Relaxed point defects in Rb2B2Si3O10 (I212121)

Each is one defect in a periodic cell, named by the atoms that it adds and removes. Nearby atoms may have rearranged, and its site needn't be the most stable one. Unless it was free, the lattice is the bulk crystal's, which may come from another functional.

F in place of one O atom (B12FO59Rb12Si18, charge -1), loosely relaxed in r2SCAN:
102
Lattice="11.9952 0 0 0 -12.1833 0 5.9976 -6.0916 -9.1262" pbc="T T T"
O 14.913 -16.521 -9.125
B 13.691 -15.828 -9.05
O 12.042 -10.46 -9.103
O 11.966 -7.804 -9.097
B 10.476 -14.569 -9.02
F 9.284 -13.81 -8.994
O 12.648 -16.851 -8.715
O 11.498 -13.558 -8.722
Si 5.956 -9.153 -8.188
O 10.395 -15.613 -7.975
O 7.163 -15.202 -8.047
O 13.726 -14.762 -7.979
O 16.521 -15.351 -7.796
Rb 16.247 -12.288 -7.674
Rb 7.729 -6.056 -7.684
Si 11.471 -16.765 -7.638
Si 12.641 -13.649 -7.608
Si 12.534 -10.698 -7.557
Si 11.458 -7.543 -7.559
O 10.718 -6.054 -7.598
O 13.333 -12.153 -7.545
O 16.603 -9.177 -7.323
O 7.314 -9.131 -7.338
O 13.634 -9.58 -7.219
O 10.33 -8.636 -7.218
Si 5.921 -15.266 -7.043
O 11.275 -10.793 -6.562
O 12.693 -7.451 -6.529
B 10.264 -9.735 -6.192
B 13.694 -8.528 -6.164
O 5.957 -13.948 -6.055
O 12.058 -13.898 -6.1
Rb 8.952 -13.414 -6.105
O 8.979 -10.366 -6.144
O 14.985 -7.913 -6.08
O 12.007 -4.358 -6.108
B 7.702 -9.728 -6.037
B 4.265 -8.561 -6.019
Rb 14.98 -4.931 -6.034
O 6.056 -4.379 -6.049
O 5.285 -7.506 -5.667
O 6.706 -10.785 -5.634
Si 12.013 -15.223 -5.123
O 4.326 -9.637 -4.976
O 7.664 -8.646 -5.004
O 10.608 -9.155 -4.891
O 13.321 -9.143 -4.878
O 4.755 -12.187 -4.559
Si 5.471 -10.703 -4.609
Si 6.518 -7.581 -4.638
O 7.246 -6.105 -4.562
Si 5.479 -13.668 -4.508
Rb 13.79 -12.16 -4.475
Rb 10.202 -6.093 -4.513
Si 6.516 -4.629 -4.498
O 10.63 -3.082 -4.324
O 13.356 -3.009 -4.265
O 4.336 -14.728 -4.129
O 7.662 -3.572 -4.125
Si 11.959 -9.15 -4.03
O 6.728 -13.597 -3.501
O 5.275 -4.69 -3.479
O 5.945 -10.443 -3.054
O 6.029 -7.826 -3.093
O 11.872 -7.844 -3.067
B 4.276 -3.622 -3.095
B 7.72 -2.481 -3.107
O 9.002 -14.055 -3.043
Rb 9.041 -11.007 -3.013
O 12.021 -10.445 -3.041
Rb 2.919 -7.319 -2.961
O 2.995 -4.237 -3.014
B 10.272 -2.537 -2.977
B 13.709 -3.589 -2.937
O 11.256 -13.671 -2.606
O 12.729 -4.657 -2.586
Si 6.009 -9.116 -2.088
O 10.299 -3.677 -2.004
O 1.666 -2.478 -1.93
O 7.352 -3.054 -1.793
O 4.647 -3.026 -1.79
Si 11.473 -4.716 -1.581
Si 12.478 -1.426 -1.566
O 1.109 -12.114 -1.505
Rb 4.057 -12.07 -1.487
Rb 7.91 -6.151 -1.507
O 10.833 -6.209 -1.499
Si 12.446 -10.477 -1.412
Si 11.568 -7.819 -1.415
O 4.67 -9.061 -1.212
O 7.355 -9.11 -1.232
O 1.97 -9.819 -1.068
O 10.164 -8.555 -0.932
Si 6.001 -3.038 -0.944
O 0.972 -7.351 -0.62
O 11.126 -10.864 -0.479
B 1.099 -8.813 -0.381
B 10.189 -9.776 -0.059
Rb 2.947 -4.836 -0.034
O 11.938 -4.374 -0.035
O 11.964 -1.747 -0.032
Rb 9.016 -1.201 -0.02
